Relaxed crystal structures

Mn5Ir3 (Cmmm), relaxed in r2SCAN:
{"group": "Cmmm", "cell": {"a": 7.408, "b": 7.786, "c": 3.829}, "sites": [["Ir", "2a", 0, 0, 0], ["Ir", "4j", 0, 0.2524, 0.5], ["Mn", "2b", 0.5, 0, 0], ["Mn", "4e", 0.25, 0.25, 0], ["Mn", "4h", 0.2454, 0, 0.5]]}

Mn13Ir7 (P4/m), relaxed in r2SCAN:
{"group": "P4/m", "cell": {"a": 8.532, "c": 3.811}, "sites": [["Mn", "1a", 0, 0, 0], ["Mn", "4j", 0.194, 0.403, 0], ["Mn", "4k", 0.0888, 0.2074, 0.5], ["Mn", "4k", 0.4003, 0.2937, 0.5], ["Ir", "1c", 0.5, 0.5, 0], ["Ir", "4j", 0.294, 0.105, 0], ["Ir", "2f", 0, 0.5, 0.5]]}

Mn5Ir3 (P-4m2), relaxed in r2SCAN:
{"group": "P-4m2", "cell": {"a": 3.773, "c": 7.748}, "sites": [["Mn", "1a", 0, 0, 0], ["Mn", "2g", 0, 0.5, 0.2426], ["Mn", "1d", 0, 0, 0.5], ["Mn", "1c", 0.5, 0.5, 0.5], ["Ir", "1b", 0.5, 0.5, 0], ["Ir", "2g", 0, 0.5, 0.746]]}

Mn7Ir4Pt (P-4m2), relaxed in r2SCAN:
{"group": "P-4m2", "cell": {"a": 3.772, "c": 11.712}, "sites": [["Mn", "1a", 0, 0, 0], ["Mn", "2e", 0, 0, 0.3295], ["Mn", "2g", 0, 0.5, 0.171], ["Mn", "2g", 0, 0.5, 0.4977], ["Pt", "1b", 0.5, 0.5, 0], ["Ir", "2f", 0.5, 0.5, 0.3391], ["Ir", "2g", 0, 0.5, 0.8287]]}

Mn7Ir5 (Pmmm), relaxed in r2SCAN:
{"group": "Pmmm", "cell": {"a": 3.846, "b": 3.765, "c": 11.394}, "sites": [["Mn", "1a", 0, 0, 0], ["Mn", "2q", 0, 0, 0.3374], ["Mn", "2s", 0.5, 0, 0.1629], ["Mn", "2t", 0.5, 0.5, 0.3399], ["Ir", "2r", 0, 0.5, 0.1711], ["Ir", "1g", 0, 0.5, 0.5], ["Ir", "1d", 0.5, 0, 0.5], ["Ir", "1f", 0.5, 0.5, 0]]}

TiMn3Ir4 (Cmmm), relaxed in SCAN:
{"group": "Cmmm", "cell": {"a": 7.071, "b": 7.853, "c": 3.929}, "sites": [["Mn", "2a", 0, 0, 0], ["Mn", "4j", 0, 0.2374, 0.5], ["Ti", "2b", 0.5, 0, 0], ["Ir", "4e", 0.25, 0.25, 0], ["Ir", "4h", 0.257, 0, 0.5]]}

Mn5Ir3 (Pbam), relaxed in r2SCAN:
{"group": "Pbam", "cell": {"a": 5.372, "b": 10.731, "c": 3.833}, "sites": [["Mn", "2c", 0, 0.5, 0], ["Mn", "4g", 0.021, 0.243, 0], ["Mn", "4h", 0.2655, 0.3768, 0.5], ["Ir", "2a", 0, 0, 0], ["Ir", "4h", 0.2655, 0.1265, 0.5]]}
